Relaxed point defects in PdIn2O4 (P21/c)

Each is one defect in a periodic cell, named by the atoms that it adds and removes. Nearby atoms may have rearranged, and its site needn't be the most stable one. Unless it was free, the lattice is the bulk crystal's, which may come from another functional.

O in place of one In atom (In23O49Pd12, charge -2, atomic moments summing to 0.9 μB), loosely relaxed in r2SCAN+rVV10:
84
Lattice="0 -10.7979 0 0.3049 -5.399 -9.6181 9.967 -5.399 -0.2279" pbc="T T T"
Pd 6.931 -16.221 -9.766
Pd 10.265 -16.213 -9.788
O 4.398 -14.487 -9.076
O 7.652 -14.47 -9.113
O 7.732 -9.091 -9.097
O 1.057 -14.458 -9.038
O 4.421 -9.082 -9.024
O 1.078 -9.042 -8.944
In 9.313 -13.342 -8.454
In 9.4 -18.73 -8.325
In 6.01 -13.272 -8.301
In 6.066 -7.892 -8.281
O 7.679 -17.244 -8.156
In 2.715 -13.326 -8.227
In 2.754 -7.903 -8.208
O 4.362 -17.257 -8.109
O 4.362 -11.85 -8.057
O 7.684 -11.869 -8.149
O 0.963 -6.417 -8.053
O 1.054 -11.859 -7.967
O 0.521 -5.531 -7.02
O 9.426 -14.51 -6.692
O 6.116 -14.527 -6.601
O 6.119 -9.16 -6.591
In 7.715 -15.969 -6.453
O 2.971 -14.391 -6.496
In 7.875 -10.542 -6.462
O 2.819 -9.16 -6.524
O 9.192 -8.918 -6.531
In 4.327 -15.981 -6.396
In 1.113 -10.554 -6.286
In 4.463 -10.584 -6.343
O 9.396 -17.093 -5.734
O 6.041 -6.35 -5.68
O 6.133 -11.723 -5.636
O 2.789 -6.458 -5.619
O 9.219 -11.824 -5.503
O 2.772 -11.708 -5.535
Pd 10.109 -18.841 -4.991
Pd 6.821 -13.492 -4.964
Pd 6.785 -8.093 -4.958
Pd 3.561 -13.438 -4.875
Pd 3.546 -8.112 -4.885
Pd 0.157 -8.085 -4.8
O 7.534 -15.262 -4.316
O 4.238 -15.232 -4.253
O 4.266 -9.873 -4.178
O 0.947 -9.83 -4.18
O 7.526 -9.806 -4.208
In 2.458 -5.553 -3.687
O 0.811 -4.226 -3.697
In 9.207 -16.41 -3.614
In 5.892 -11.045 -3.488
In 9.176 -11.003 -3.52
In 5.841 -5.631 -3.526
In 2.575 -11.019 -3.422
O 7.492 -12.482 -3.281
O 4.159 -7.025 -3.253
O 7.492 -7.036 -3.334
O 4.208 -12.447 -3.177
O 0.865 -7.049 -3.178
O 0.894 -12.378 -3.145
O 9.266 -15.145 -1.911
O 5.909 -9.78 -1.769
O 5.965 -4.385 -1.791
O 2.606 -9.763 -1.713
O 9.16 -9.822 -1.742
In 7.547 -8.351 -1.663
O 2.692 -4.444 -1.736
In 7.581 -13.738 -1.586
In 4.239 -8.322 -1.575
In 0.946 -3.069 -1.6
In 4.252 -13.762 -1.523
In 0.934 -8.295 -1.476
O 9.22 -12.55 -0.854
O 9.24 -7.208 -0.943
O 5.905 -12.591 -0.784
O 5.906 -7.167 -0.83
O 2.59 -7.177 -0.701
O 2.539 -1.812 -0.708
Pd 9.953 -16.22 -0.308
Pd 6.672 -5.43 -0.163
Pd 3.322 -10.834 -0.106
Pd 3.362 -5.433 -0.083

O in place of one In atom (In23O49Pd12, charge -4, atomic moments summing to 0.9 μB), loosely relaxed in r2SCAN+rVV10:
84
Lattice="0 -10.7979 0 0.3049 -5.399 -9.6181 9.967 -5.399 -0.2279" pbc="T T T"
Pd 10.22 -16.27 -9.785
Pd 6.909 -16.23 -9.766
O 4.361 -14.518 -9.095
O 7.648 -14.456 -9.136
O 7.653 -9.108 -9.11
O 4.31 -8.993 -9.074
O 1.074 -14.504 -8.983
O 1.036 -9.131 -8.96
In 9.319 -13.297 -8.41
In 9.377 -18.807 -8.333
In 5.981 -7.908 -8.286
O 7.652 -17.318 -8.176
In 5.952 -13.304 -8.204
O 4.312 -11.677 -8.201
In 2.615 -7.785 -8.185
O 4.332 -17.208 -8.111
In 2.705 -13.373 -8.056
O 7.601 -11.865 -8.134
O 1.01 -11.904 -7.951
O 0.93 -6.517 -8.047
O 9.429 -14.533 -6.678
O 4.357 -13.567 -6.689
O 6.444 -14.63 -6.611
O 2.827 -9.183 -6.563
O 6.066 -9.191 -6.593
O 9.157 -9.008 -6.558
In 4.255 -15.813 -6.463
In 7.765 -16.139 -6.421
In 4.424 -10.699 -6.355
In 7.812 -10.587 -6.407
In 1.087 -10.514 -6.328
O 2.272 -14.615 -6.235
O 9.424 -17.146 -5.719
O 2.814 -6.493 -5.682
O 5.965 -6.366 -5.672
O 6.139 -11.76 -5.583
O 9.277 -11.759 -5.51
O 2.64 -11.739 -5.537
Pd 6.888 -13.55 -4.953
Pd 10.092 -13.495 -5.013
Pd 10.064 -8.109 -4.994
Pd 3.275 -13.533 -4.892
Pd 3.539 -8.145 -4.923
Pd 6.717 -8.114 -4.95
O 4.147 -15.252 -4.304
O 7.532 -15.322 -4.255
O 0.887 -9.86 -4.16
O 4.224 -9.936 -4.238
O 7.468 -9.81 -4.167
In 2.362 -5.599 -3.791
O 0.732 -4.266 -3.677
In 9.187 -16.46 -3.552
In 5.775 -5.644 -3.558
In 5.843 -11.074 -3.468
In 9.116 -11.052 -3.513
In 2.524 -11.021 -3.426
O 4.148 -12.49 -3.265
O 7.442 -12.512 -3.255
O 7.425 -7.068 -3.319
O 4.106 -7.042 -3.263
O 0.866 -12.433 -3.166
O 0.83 -7.081 -3.145
O 9.251 -15.17 -1.87
O 5.849 -9.789 -1.764
O 2.63 -4.423 -1.844
O 5.891 -4.403 -1.815
O 9.106 -9.873 -1.739
O 2.587 -9.752 -1.744
In 7.538 -13.796 -1.584
In 4.189 -13.749 -1.552
In 7.51 -8.37 -1.63
In 0.895 -3.106 -1.578
In 4.186 -8.274 -1.53
In 0.914 -8.318 -1.418
O 9.217 -7.221 -0.98
O 5.865 -12.589 -0.816
O 9.17 -12.619 -0.836
O 5.86 -7.19 -0.794
O 2.495 -1.793 -0.8
O 2.54 -7.181 -0.637
Pd 6.595 -5.446 -0.157
Pd 3.291 -10.84 -0.142
Pd 3.28 -5.363 -0.147
Pd 0.005 -0.077 -0.023

Pd in place of one O atom (In24O47Pd13, charge +2), loosely relaxed in r2SCAN+rVV10:
84
Lattice="0 -10.7979 0 0.3049 -5.399 -9.6181 9.967 -5.399 -0.2279" pbc="T T T"
Pd 3.583 -16.089 -9.659
O 7.676 -14.481 -9.125
O 4.344 -8.953 -9.077
O 7.687 -9.02 -9.093
O 4.346 -14.327 -8.983
O 1.045 -9.068 -9.013
Pd 1.574 -14.89 -8.404
In 9.328 -13.338 -8.431
In 9.227 -18.572 -8.261
In 6.096 -13.262 -8.302
In 2.665 -7.846 -8.266
In 5.978 -7.831 -8.323
O 7.721 -11.834 -8.159
O 4.263 -17.16 -8.067
O 7.591 -17.194 -8.14
O 4.601 -11.63 -8.142
In 2.893 -12.805 -8.003
O 0.956 -11.807 -8.004
O 0.94 -6.476 -8.032
O 9.411 -14.548 -6.672
O 9.494 -9.198 -6.718
O 6.082 -14.51 -6.582
O 6.125 -9.104 -6.625
O 2.747 -14.577 -6.524
O 2.753 -9.11 -6.547
In 7.711 -15.946 -6.424
In 7.717 -10.584 -6.447
In 4.403 -15.947 -6.313
In 1.091 -10.547 -6.262
In 4.46 -10.465 -6.35
In 1.036 -5.391 -6.12
O 2.806 -11.843 -5.915
O 9.386 -17.204 -5.786
O 9.296 -11.818 -5.638
O 6.055 -11.742 -5.634
O 6.041 -6.341 -5.643
O 2.765 -6.369 -5.506
Pd 10.103 -13.554 -5.007
Pd 6.802 -8.086 -4.989
Pd 3.457 -13.502 -4.93
Pd 6.796 -13.493 -4.949
Pd 3.458 -8.125 -4.876
Pd 0.192 -2.743 -4.849
O 7.543 -15.254 -4.312
O 7.541 -9.835 -4.308
O 4.18 -15.225 -4.161
O 0.929 -9.922 -4.163
O 4.142 -9.913 -4.244
O 0.893 -4.495 -4.119
In 9.176 -16.472 -3.623
In 9.164 -11.058 -3.557
In 5.858 -11.026 -3.522
In 5.867 -5.619 -3.494
O 7.492 -7.067 -3.369
O 4.161 -12.454 -3.306
O 7.491 -12.46 -3.294
In 2.534 -11.066 -3.338
O 4.193 -7.081 -3.259
In 2.548 -5.668 -3.344
O 0.868 -12.492 -3.223
O 0.838 -7.107 -3.15
O 9.247 -15.144 -1.948
O 9.242 -9.826 -1.859
O 5.87 -9.78 -1.796
O 5.927 -4.36 -1.78
O 2.645 -9.705 -1.696
In 7.527 -8.398 -1.702
O 2.587 -4.314 -1.705
In 4.246 -13.705 -1.602
In 7.567 -13.74 -1.606
In 4.262 -8.25 -1.498
In 0.907 -2.946 -1.503
In 0.958 -8.345 -1.44
O 9.148 -7.267 -0.999
O 9.285 -12.654 -0.764
O 5.873 -12.54 -0.835
O 2.569 -12.431 -0.801
O 2.585 -7.061 -0.757
O 5.951 -7.14 -0.835
Pd 9.818 -5.493 -0.374
Pd 6.604 -10.8 -0.177
Pd 9.965 -10.836 -0.24
Pd 6.676 -5.389 -0.16
Pd 3.367 -5.308 -0.11

Pd in place of one O atom (In24O47Pd13, charge +1, atomic moments summing to 0.9 μB), loosely relaxed in r2SCAN+rVV10:
84
Lattice="0 -10.7979 0 0.3049 -5.399 -9.6181 9.967 -5.399 -0.2279" pbc="T T T"
Pd 3.633 -16.105 -9.675
O 7.685 -14.486 -9.113
O 7.674 -9.028 -9.101
O 4.356 -8.946 -9.064
O 4.359 -14.324 -8.997
O 1.055 -9.048 -9.009
Pd 1.607 -14.883 -8.412
In 9.332 -13.322 -8.436
In 9.308 -18.666 -8.31
In 6.091 -13.272 -8.308
In 2.672 -7.83 -8.263
In 6.004 -7.83 -8.312
O 7.708 -11.836 -8.152
O 4.294 -17.173 -8.063
O 7.647 -17.227 -8.149
O 4.594 -11.634 -8.145
In 2.861 -12.784 -8.041
O 0.934 -11.756 -7.999
O 0.946 -6.466 -8.024
O 9.408 -14.538 -6.672
O 6.084 -14.527 -6.591
O 9.411 -9.194 -6.641
O 6.115 -9.113 -6.616
O 2.756 -14.584 -6.533
O 2.75 -9.107 -6.548
In 7.721 -15.966 -6.444
In 7.705 -10.594 -6.428
In 4.45 -10.471 -6.357
In 4.397 -15.958 -6.314
In 1.082 -10.544 -6.256
In 1.016 -5.348 -6.13
O 2.8 -11.847 -5.92
O 9.383 -17.191 -5.739
O 6.042 -6.352 -5.656
O 9.299 -11.823 -5.63
O 6.042 -11.748 -5.63
O 2.742 -6.367 -5.51
Pd 10.108 -13.555 -4.998
Pd 6.788 -13.503 -4.96
Pd 6.792 -8.094 -4.98
Pd 3.455 -13.504 -4.937
Pd 3.453 -8.121 -4.883
Pd 0.169 -2.741 -4.815
O 7.536 -15.261 -4.331
O 4.146 -9.912 -4.253
O 7.528 -9.843 -4.282
O 4.171 -15.234 -4.167
O 0.937 -9.92 -4.161
O 0.887 -4.502 -4.107
In 9.174 -16.463 -3.614
In 9.164 -11.079 -3.546
In 5.852 -11.029 -3.515
In 5.866 -5.617 -3.505
O 7.484 -7.065 -3.365
O 4.159 -12.457 -3.309
O 7.477 -12.471 -3.308
In 2.537 -11.06 -3.333
O 4.199 -7.08 -3.272
In 2.536 -5.683 -3.335
O 0.879 -12.481 -3.208
O 0.84 -7.13 -3.127
O 9.22 -15.129 -1.968
O 9.244 -9.816 -1.878
O 5.875 -9.786 -1.788
O 5.923 -4.361 -1.789
O 2.673 -9.708 -1.707
In 7.533 -8.406 -1.704
O 2.591 -4.305 -1.711
In 4.248 -13.702 -1.595
In 7.564 -13.734 -1.607
In 4.265 -8.249 -1.507
In 0.903 -2.933 -1.492
In 0.956 -8.359 -1.371
O 9.135 -7.267 -0.994
O 9.252 -12.61 -0.803
O 5.877 -12.54 -0.839
O 2.583 -12.441 -0.801
O 5.955 -7.149 -0.838
O 2.607 -7.03 -0.798
Pd 9.82 -5.459 -0.38
Pd 6.623 -10.809 -0.169
Pd 9.948 -10.806 -0.243
Pd 6.673 -5.394 -0.165
Pd 3.381 -5.296 -0.119

Pd in place of one O atom (In24O47Pd13, charge -1, atomic moments summing to 0.9 μB), loosely relaxed in r2SCAN+rVV10:
84
Lattice="0 -10.7979 0 0.3049 -5.399 -9.6181 9.967 -5.399 -0.2279" pbc="T T T"
Pd 6.924 -16.19 -9.759
Pd 6.98 -10.78 -9.752
Pd 3.644 -16.239 -9.681
Pd 0.306 -5.412 -9.601
O 7.762 -19.827 -9.062
O 7.682 -14.432 -9.097
O 1.047 -14.457 -9.004
O 4.444 -14.501 -9.048
O 1.019 -9.07 -8.955
O 4.374 -9.079 -9.025
In 9.49 -18.46 -8.401
In 6.058 -13.257 -8.273
In 9.367 -13.275 -8.339
Pd 1.6 -11.256 -8.299
In 6.058 -7.901 -8.315
In 2.793 -13.459 -8.229
O 7.7 -11.828 -8.151
In 2.689 -7.899 -8.208
O 4.341 -17.281 -8.055
O 7.604 -17.204 -8.107
O 4.437 -11.846 -8.097
O 1.04 -6.439 -7.969
O 9.437 -9.09 -6.704
O 6.056 -14.557 -6.59
O 9.336 -14.511 -6.605
O 6.039 -9.135 -6.598
O 2.808 -14.609 -6.472
In 7.728 -10.512 -6.499
O 2.769 -9.128 -6.467
In 7.699 -15.961 -6.389
In 4.358 -10.603 -6.356
In 4.403 -16.034 -6.328
In 1.074 -5.168 -6.278
In 1.008 -10.573 -6.022
O 6.038 -11.767 -5.697
O 9.359 -11.755 -5.749
O 9.294 -17.148 -5.574
O 6.049 -6.346 -5.592
O 2.721 -6.384 -5.545
O 2.746 -11.761 -5.43
Pd 6.764 -13.5 -4.97
Pd 10.088 -13.481 -5.008
Pd 6.769 -8.11 -4.973
Pd 10.113 -8.112 -5.024
Pd 3.492 -8.109 -4.867
Pd 3.491 -13.526 -4.84
O 7.507 -9.884 -4.412
O 4.22 -15.281 -4.2
O 7.522 -15.227 -4.238
O 4.214 -9.857 -4.17
O 0.919 -4.473 -4.187
O 0.869 -9.82 -4.004
In 9.164 -11.034 -3.621
In 9.152 -16.476 -3.484
In 5.877 -11.023 -3.537
In 5.859 -5.625 -3.469
O 7.467 -12.459 -3.361
In 2.546 -5.659 -3.415
In 2.56 -11.071 -3.337
O 7.456 -7.062 -3.328
O 4.213 -12.485 -3.225
O 4.21 -7.068 -3.247
O 0.865 -7.045 -3.193
O 0.864 -12.481 -3.149
O 9.123 -9.504 -2.212
O 9.242 -15.213 -1.83
O 5.943 -9.773 -1.802
O 5.911 -4.365 -1.752
O 2.622 -9.794 -1.669
O 2.625 -4.388 -1.707
In 7.547 -13.769 -1.642
In 4.279 -8.375 -1.578
In 7.535 -8.271 -1.599
In 4.239 -13.726 -1.516
In 0.921 -8.342 -1.497
In 0.897 -2.978 -1.452
O 9.166 -12.619 -1.105
O 9.219 -7.156 -0.858
O 5.898 -12.559 -0.801
O 2.647 -7.175 -0.837
O 5.883 -7.124 -0.803
O 2.561 -1.777 -0.733
Pd 9.48 -10.699 -0.466
Pd 3.429 -5.45 -0.136

Pd in place of one In atom (In23O48Pd13, charge -1), loosely relaxed in r2SCAN+rVV10:
84
Lattice="0 -10.7979 0 0.3049 -5.399 -9.6181 9.967 -5.399 -0.2279" pbc="T T T"
Pd 10.237 -16.244 -9.817
Pd 6.958 -10.807 -9.762
Pd 3.664 -10.829 -9.669
O 7.672 -14.454 -9.074
O 7.708 -9.068 -9.075
O 1.053 -14.472 -9.015
O 4.377 -14.487 -9.011
O 1.057 -9.112 -8.99
O 4.383 -9.055 -9.021
In 9.386 -18.729 -8.352
In 9.378 -13.276 -8.431
In 6.02 -13.265 -8.299
In 2.67 -7.854 -8.278
In 6.027 -7.875 -8.308
O 7.676 -17.255 -8.15
In 2.69 -13.321 -8.236
O 4.349 -17.247 -8.101
O 7.667 -11.84 -8.126
O 1.011 -6.5 -8.089
O 1.034 -11.88 -7.978
O 4.335 -11.874 -8.024
O 9.412 -14.501 -6.681
O 6.079 -14.53 -6.593
O 9.524 -9.155 -6.58
O 2.774 -9.127 -6.551
O 6.129 -9.147 -6.602
In 7.727 -15.958 -6.464
O 2.726 -14.547 -6.501
In 4.381 -15.964 -6.41
In 4.413 -10.553 -6.359
In 7.793 -10.569 -6.421
In 1.081 -10.549 -6.313
Pd 1.118 -5.076 -6.129
O 9.385 -17.153 -5.768
O 9.53 -11.636 -5.666
O 6.039 -6.353 -5.663
O 2.728 -11.72 -5.551
O 6.082 -11.728 -5.63
O 2.703 -6.315 -5.618
Pd 6.804 -13.49 -4.973
Pd 6.802 -8.095 -4.976
Pd 3.462 -13.485 -4.905
Pd 3.43 -8.073 -4.908
Pd 0.186 -8.047 -4.83
Pd 0.175 -13.462 -4.724
O 7.525 -15.254 -4.332
O 4.221 -15.237 -4.263
O 7.555 -9.841 -4.293
O 0.883 -9.819 -4.184
O 4.222 -9.817 -4.233
In 9.179 -16.403 -3.603
O 0.828 -4.189 -3.556
In 5.874 -11.013 -3.505
In 9.188 -11.011 -3.492
In 5.842 -5.627 -3.524
In 2.5 -5.546 -3.5
In 2.542 -11.012 -3.436
O 7.509 -12.46 -3.336
O 4.199 -12.448 -3.273
O 4.133 -7.026 -3.267
O 7.477 -7.049 -3.339
O 0.875 -7.041 -3.176
O 0.85 -12.359 -3.148
O 9.245 -15.151 -1.899
O 5.907 -9.757 -1.785
O 5.95 -4.376 -1.794
O 2.617 -9.754 -1.732
O 9.099 -9.826 -1.74
O 2.713 -4.427 -1.677
In 4.254 -13.729 -1.552
In 7.577 -13.744 -1.617
In 4.227 -8.311 -1.559
In 7.544 -8.317 -1.613
In 0.913 -3.05 -1.565
In 0.921 -8.326 -1.474
O 9.238 -7.199 -0.962
O 9.201 -12.583 -0.888
O 2.571 -12.579 -0.81
O 5.915 -12.566 -0.827
O 5.885 -7.152 -0.812
O 2.585 -7.173 -0.707
Pd 6.64 -10.807 -0.154
Pd 3.32 -10.822 -0.114
Pd 0.017 -0.05 -0.052

In in place of one O atom (In25O47Pd12, charge +1), loosely relaxed in r2SCAN+rVV10:
84
Lattice="0 -10.7979 0 0.3049 -5.399 -9.6181 9.967 -5.399 -0.2279" pbc="T T T"
Pd 6.994 -10.77 -9.755
Pd 6.752 -16.164 -9.71
Pd 0.31 -16.117 -9.579
O 7.743 -19.783 -9.145
O 4.523 -14.498 -9.097
O 7.758 -14.48 -9.085
O 0.997 -14.259 -9.019
O 4.356 -9.061 -9.016
O 1.132 -8.929 -8.916
In 1.565 -10.958 -8.671
In 9.284 -18.558 -8.299
In 2.854 -13.524 -8.285
In 6.108 -13.253 -8.267
In 9.384 -13.204 -8.32
In 6.009 -7.94 -8.304
O 4.367 -17.229 -8.072
O 4.387 -11.888 -8.066
O 7.706 -11.8 -8.129
In 2.72 -7.751 -8.142
O 7.391 -17.167 -8.034
O 1.031 -6.337 -7.955
O 9.429 -9.108 -6.678
O 6.065 -14.56 -6.61
O 9.388 -14.523 -6.64
O 6.097 -9.158 -6.577
O 2.799 -14.582 -6.504
O 2.808 -9.12 -6.483
In 7.716 -15.947 -6.356
In 7.745 -10.578 -6.39
In 4.447 -16.018 -6.323
In 4.403 -10.588 -6.331
In 1.086 -5.162 -6.209
In 1.091 -10.523 -6.029
O 9.39 -17.161 -5.716
O 6.039 -11.775 -5.678
O 9.4 -11.765 -5.703
O 2.77 -6.381 -5.601
O 2.748 -11.749 -5.478
O 6.066 -6.355 -5.534
Pd 6.755 -13.515 -4.984
Pd 3.499 -13.508 -4.872
Pd 3.52 -8.1 -4.867
Pd 6.818 -8.121 -4.939
Pd 0.185 -8.09 -4.802
Pd 0.164 -2.712 -4.789
O 7.577 -9.892 -4.329
O 4.251 -15.252 -4.221
O 7.566 -15.231 -4.242
O 4.22 -9.853 -4.17
O 0.902 -4.461 -4.121
O 0.896 -9.834 -3.995
In 9.182 -16.477 -3.501
In 9.218 -11.112 -3.481
In 5.888 -11.009 -3.52
In 5.894 -5.621 -3.46
O 7.408 -12.486 -3.402
In 2.597 -5.603 -3.449
O 4.214 -12.483 -3.256
In 2.579 -11.087 -3.336
O 1.046 -7.074 -3.29
O 7.51 -7.067 -3.31
O 0.869 -12.483 -3.152
O 4.217 -7.047 -3.234
O 9.206 -9.607 -1.977
O 9.254 -15.189 -1.835
O 5.957 -9.751 -1.796
In 7.563 -13.74 -1.681
O 2.655 -9.766 -1.685
O 2.664 -4.409 -1.675
O 5.914 -4.366 -1.747
O 9.277 -12.477 -1.603
In 0.968 -8.38 -1.608
In 4.314 -8.352 -1.597
In 7.595 -8.291 -1.589
In 4.235 -13.701 -1.536
In 0.9 -2.948 -1.426
O 2.573 -12.537 -0.752
O 5.872 -12.549 -0.812
O 5.92 -7.125 -0.774
O 9.247 -7.086 -0.82
O 2.63 -7.168 -0.724
Pd 8.994 -11.058 -0.24
Pd 3.358 -10.814 -0.087
Pd 3.532 -5.453 -0.129

In in place of one O atom (In25O47Pd12, charge +3), loosely relaxed in r2SCAN+rVV10:
84
Lattice="0 -10.7979 0 0.3049 -5.399 -9.6181 9.967 -5.399 -0.2279" pbc="T T T"
O 7.695 -19.835 -9.13
O 7.684 -14.478 -9.107
O 4.373 -9.06 -9.097
O 4.357 -14.482 -8.962
O 1.029 -9.029 -8.992
In 2.098 -15.156 -8.727
In 9.333 -13.289 -8.435
In 6.008 -7.895 -8.351
In 9.235 -18.6 -8.294
In 6.075 -13.28 -8.289
In 2.706 -7.915 -8.295
O 7.706 -11.829 -8.154
O 4.342 -17.275 -8.069
O 7.598 -17.215 -8.137
O 4.562 -11.677 -8.097
O 1.003 -6.359 -8.013
O 0.898 -11.785 -7.94
In 2.785 -12.678 -7.843
O 2.679 -14.585 -6.672
O 9.376 -14.491 -6.671
O 9.457 -9.164 -6.705
O 6.055 -14.515 -6.572
O 6.122 -9.093 -6.614
O 2.749 -9.097 -6.53
In 7.702 -15.942 -6.431
In 7.696 -10.568 -6.441
In 4.426 -15.974 -6.335
In 4.469 -10.436 -6.332
In 1.041 -10.468 -6.23
In 0.983 -5.323 -6.102
O 2.762 -11.782 -5.809
O 9.38 -17.137 -5.736
O 9.272 -11.782 -5.643
O 6.035 -11.733 -5.623
O 6.04 -6.331 -5.612
O 2.752 -6.324 -5.541
Pd 3.457 -13.506 -4.952
Pd 10.078 -13.499 -5.018
Pd 6.793 -8.077 -4.971
Pd 6.783 -13.486 -4.946
Pd 3.444 -8.089 -4.868
Pd 0.17 -13.492 -4.844
O 7.536 -15.24 -4.312
O 7.522 -9.823 -4.301
O 4.187 -15.204 -4.187
O 4.15 -9.875 -4.237
O 0.905 -9.838 -4.091
O 0.879 -4.435 -4.119
In 9.157 -16.462 -3.602
In 9.141 -11.006 -3.554
In 5.85 -11.016 -3.509
In 5.871 -5.627 -3.497
In 2.535 -11.061 -3.41
In 2.544 -5.611 -3.407
O 4.149 -12.485 -3.331
O 7.491 -12.441 -3.305
O 7.484 -7.069 -3.341
O 0.87 -12.461 -3.214
O 4.144 -7.053 -3.222
O 0.846 -7.026 -3.2
O 9.204 -15.126 -1.94
O 5.877 -9.77 -1.783
O 9.244 -9.796 -1.848
O 5.943 -4.381 -1.789
In 4.255 -13.811 -1.651
O 2.691 -9.786 -1.704
In 7.533 -8.371 -1.659
O 2.556 -4.393 -1.691
In 7.55 -13.695 -1.613
In 0.914 -8.341 -1.609
In 4.232 -8.263 -1.482
In 0.898 -2.937 -1.511
O 9.167 -7.186 -0.967
O 9.308 -12.654 -0.782
O 2.635 -12.568 -0.816
O 5.834 -12.539 -0.847
O 5.91 -7.16 -0.798
O 2.499 -7.235 -0.549
Pd 9.727 -5.341 -0.274
Pd 3.613 -10.927 -0.202
Pd 6.624 -10.804 -0.172
Pd 9.963 -10.816 -0.23
Pd 6.658 -5.405 -0.16
Pd 3.336 -5.401 -0.097

In in place of one O atom (In25O47Pd12, charge -1), loosely relaxed in r2SCAN+rVV10:
84
Lattice="0 -10.7979 0 0.3049 -5.399 -9.6181 9.967 -5.399 -0.2279" pbc="T T T"
Pd 7.091 -16.161 -9.767
Pd 6.924 -10.787 -9.756
In 2.349 -15.989 -9.441
Pd 9.991 -20.593 -9.254
O 7.696 -14.392 -9.067
O 4.416 -9.058 -9.148
O 4.334 -14.439 -9.005
O 1.036 -9.063 -8.971
O 7.757 -9.088 -9.035
In 9.405 -13.134 -8.483
In 5.987 -13.273 -8.305
In 6.014 -7.883 -8.299
In 2.666 -13.237 -8.195
In 2.758 -8.004 -8.235
In 9.272 -18.393 -8.08
O 7.572 -17.154 -8.077
O 4.311 -11.807 -8.058
O 7.636 -11.821 -8.144
O 1.073 -11.772 -7.999
O 4.337 -17.396 -7.907
O 1.199 -6.593 -7.847
O 9.378 -14.469 -6.734
O 6.031 -14.514 -6.567
O 6.041 -9.145 -6.598
O 9.331 -9.113 -6.569
O 2.744 -14.561 -6.521
O 2.79 -9.167 -6.484
In 7.704 -15.869 -6.376
In 7.678 -10.559 -6.442
In 4.382 -16.012 -6.344
In 4.381 -10.605 -6.319
In 1.061 -10.496 -6.3
In 1.045 -5.172 -6.279
O 9.351 -17.207 -5.94
O 9.34 -11.717 -5.715
O 2.685 -11.764 -5.568
O 6.033 -11.756 -5.625
O 6.054 -6.314 -5.578
O 2.708 -6.322 -5.445
Pd 10.058 -13.483 -5.078
Pd 10.088 -18.866 -5.024
Pd 6.763 -8.088 -4.972
Pd 3.455 -13.517 -4.899
Pd 6.772 -13.49 -4.942
Pd 3.467 -8.093 -4.848
O 7.527 -15.246 -4.278
O 7.486 -9.842 -4.319
O 4.215 -15.233 -4.154
O 0.795 -9.883 -4.239
O 4.217 -9.858 -4.214
O 0.872 -4.4 -4.108
In 9.151 -10.974 -3.611
In 9.165 -16.433 -3.48
In 2.513 -11.001 -3.458
In 5.85 -11.028 -3.471
In 5.845 -5.652 -3.474
O 7.495 -7.059 -3.36
In 2.518 -5.627 -3.405
O 4.154 -12.488 -3.296
O 7.494 -12.43 -3.333
O 0.851 -12.413 -3.19
O 4.153 -7.085 -3.197
O 0.79 -7.012 -3.218
O 9.19 -15.016 -1.988
O 9.21 -9.798 -1.86
O 2.416 -9.595 -1.893
O 6.018 -9.727 -1.788
O 5.934 -4.361 -1.784
O 2.565 -4.378 -1.705
In 4.236 -13.811 -1.639
In 7.603 -13.738 -1.641
In 7.564 -8.257 -1.595
In 4.18 -8.385 -1.485
In 0.821 -8.231 -1.531
In 0.828 -2.93 -1.495
O 9.183 -7.097 -0.962
O 6.098 -12.569 -0.784
O 9.208 -12.554 -0.759
O 5.843 -7.125 -0.828
Pd 4.225 -11.298 -0.705
O 2.496 -7.147 -0.702
O 2.386 -1.756 -0.719
Pd 9.964 -10.793 -0.23
Pd 3.298 -5.41 -0.091

In in place of one O atom (In25O47Pd12, charge -3), loosely relaxed in r2SCAN+rVV10:
84
Lattice="0 -10.7979 0 0.3049 -5.399 -9.6181 9.967 -5.399 -0.2279" pbc="T T T"
Pd 7.005 -10.769 -9.751
Pd 10.244 -10.769 -9.819
Pd 9.308 -16.448 -9.7
Pd 6.71 -16.144 -9.735
O 7.749 -19.78 -9.097
O 4.395 -14.382 -9.102
O 7.638 -14.439 -9.11
O 1.019 -14.379 -9.045
O 4.364 -8.997 -8.979
O 1.184 -8.942 -8.958
In 1.627 -11.044 -8.648
In 9.376 -13.303 -8.387
In 9.358 -18.599 -8.26
In 6.075 -13.237 -8.272
In 6.008 -7.924 -8.271
O 7.302 -17.121 -8.057
In 2.784 -13.408 -8.101
O 4.568 -11.808 -8.09
O 7.74 -11.834 -8.125
In 2.711 -7.741 -8.134
O 4.337 -17.188 -8.045
O 0.976 -6.398 -7.918
O 6.027 -14.576 -6.604
O 9.252 -14.504 -6.65
O 6.098 -9.183 -6.563
O 9.424 -9.19 -6.637
O 2.806 -9.11 -6.48
In 7.688 -15.974 -6.369
O 2.775 -14.66 -6.438
In 4.358 -10.621 -6.367
In 7.734 -10.611 -6.395
In 4.424 -16.035 -6.267
In 1.078 -5.226 -6.157
In 1.001 -10.571 -6.129
O 6.027 -11.787 -5.655
O 9.313 -17.209 -5.627
O 9.352 -11.774 -5.629
O 2.762 -6.416 -5.58
O 2.716 -11.821 -5.494
O 6.066 -6.378 -5.536
Pd 10.093 -13.528 -5.058
Pd 6.718 -13.538 -4.973
Pd 3.555 -8.124 -4.903
Pd 6.819 -8.142 -4.938
Pd 3.489 -13.557 -4.807
Pd 0.152 -2.769 -4.74
O 7.572 -9.911 -4.314
O 7.537 -15.25 -4.241
O 4.224 -9.902 -4.229
O 0.873 -9.887 -4.091
O 0.919 -4.532 -4.067
O 4.231 -4.534 -4.146
In 9.182 -16.482 -3.512
In 5.871 -11.024 -3.532
O 7.368 -12.514 -3.388
In 9.214 -11.156 -3.437
In 2.559 -11.076 -3.39
In 5.906 -5.638 -3.421
O 1.008 -7.162 -3.333
O 4.343 -7.107 -3.311
O 7.523 -7.083 -3.322
In 2.605 -5.74 -3.311
O 4.21 -12.444 -3.212
O 0.869 -12.484 -3.129
O 9.183 -9.637 -1.957
O 9.248 -15.208 -1.86
O 5.909 -9.744 -1.837
O 2.63 -4.262 -1.76
O 2.637 -9.76 -1.734
O 5.923 -4.329 -1.741
In 7.581 -13.729 -1.633
O 9.263 -12.472 -1.615
In 4.283 -8.32 -1.602
In 7.567 -8.329 -1.62
In 4.221 -13.66 -1.503
In 0.973 -8.35 -1.54
In 0.896 -2.969 -1.429
O 2.662 -6.955 -1.209
O 5.93 -7.111 -0.861
O 5.872 -12.548 -0.804
O 9.198 -7.158 -0.848
O 2.56 -12.489 -0.744
Pd 3.567 -5.392 -0.216
Pd 3.319 -10.759 -0.08
